Relaxed structures: P42/mnm MoO2(100) on P3121 GeO2(10-10)

2 cells of MoO2(100) on 1 of GeO2(10-10), with [010] along [1-210]; the film is strained by +4.4% and +0.3% in the plane and −2.8% along its normal. The learned potential PET-MAD placed the film on the substrate, for up to three pairs of terminations. DFT then relaxed up to 6 Å on each side of the interface, with the rest of the substrate held and the rest of the film rigid, and the same atoms of each slab alone.

The interface (15 Ge, 10 Mo and 50 O atoms), relaxed in r2SCAN+rVV10:
75
Lattice="4.9275 0 0 0 5.6507 0 0 0 46.08" pbc="T T F"
O 3.441 0.476 7.003
O 3.991 3.279 6.969
Ge 4.143 1.817 7.905
Ge 3.369 4.616 7.891
O 0.864 1.375 8.254
O 1.721 4.321 8.383
Ge 0.915 5.577 9.269
O 3.461 2.227 9.444
O 4.221 4.967 9.425
O 1.617 0.401 10.775
Ge 2.655 1.804 10.926
O 1.708 3.222 11.273
O 3.76 1.395 12.228
O 4.369 4.255 12.58
Ge 1.1 3.767 12.814
Ge 3.564 0 13.271
O 1.905 5.162 13.505
O 1.296 2.372 13.857
O 4.19 0.488 14.825
Ge 0.264 1.884 15.176
O 4.19 3.279 15.528
O 1.296 1.395 16.496
O 1.905 4.255 16.847
Ge 3.564 3.767 17.082
Ge 1.1 0 17.538
O 4.369 5.162 17.773
O 3.76 2.372 18.124
O 1.726 0.488 19.092
Ge 2.727 1.884 19.444
O 1.726 3.279 19.795
O 3.76 1.395 20.763
O 4.369 4.255 21.115
Ge 1.1 3.767 21.349
Ge 3.56 5.648 21.8
O 1.899 5.174 22.011
O 1.293 2.381 22.397
O 4.192 0.482 23.354
Ge 0.258 1.879 23.699
O 4.213 3.252 24.152
O 1.31 1.328 24.983
O 2.023 4.314 25.055
Ge 3.463 3.51 25.728
Ge 1.147 5.535 25.943
O 4.099 1.971 26.517
O 4.511 4.837 26.543
O 1.996 0.448 27.412
O 2.465 3.485 27.437
Mo 3.372 1.808 28.241
Mo 3.286 4.966 28.45
O 4.415 3.348 29.211
O 4.52 0.605 29.309
O 2.039 2.025 29.653
O 1.958 4.884 29.818
Mo 0.926 0.782 30.749
Mo 0.88 3.288 30.666
O 4.826 4.856 31.678
O 4.722 2.049 31.776
O 2.308 0.651 32.111
O 2.298 3.423 32.083
Mo 3.356 2.045 33.106
Mo 3.356 4.87 33.106
O 4.378 0.629 34.177
O 4.378 3.455 34.177
O 1.923 2.046 34.475
O 1.923 4.871 34.475
Mo 0.875 0.634 35.457
Mo 0.875 3.46 35.457
O 4.79 2.045 36.605
O 4.79 4.87 36.605
O 2.244 0.629 36.967
O 2.244 3.455 36.967
Mo 3.385 2.047 37.816
Mo 3.385 4.872 37.816
O 3.571 0.632 39.098
O 3.571 3.457 39.098

The strained slab of P42/mnm MoO2(100) alone (10 Mo and 20 O atoms), relaxed in r2SCAN+rVV10:
30
Lattice="4.9275 0 0 0 5.6507 0 0 0 25.6" pbc="T T F"
O 3.012 0.601 6.881
O 3.067 3.516 6.86
Mo 3.381 2.061 8.081
Mo 3.337 4.874 8.218
O 4.569 0.659 8.874
O 4.583 3.45 8.875
O 2.065 2.054 9.36
O 1.931 4.876 9.451
Mo 0.924 0.797 10.474
Mo 0.921 3.303 10.478
O 4.82 4.878 11.403
O 4.722 2.05 11.503
O 2.301 0.663 11.816
O 2.303 3.441 11.815
Mo 3.354 2.052 12.854
Mo 3.354 4.877 12.854
O 4.376 0.636 13.925
O 4.376 3.461 13.925
O 1.922 2.052 14.223
O 1.922 4.878 14.223
Mo 0.873 0.641 15.205
Mo 0.873 3.467 15.205
O 4.788 2.052 16.353
O 4.788 4.877 16.353
O 2.242 0.636 16.715
O 2.242 3.462 16.715
Mo 3.384 2.054 17.564
Mo 3.384 4.879 17.564
O 3.569 0.639 18.846
O 3.569 3.464 18.846
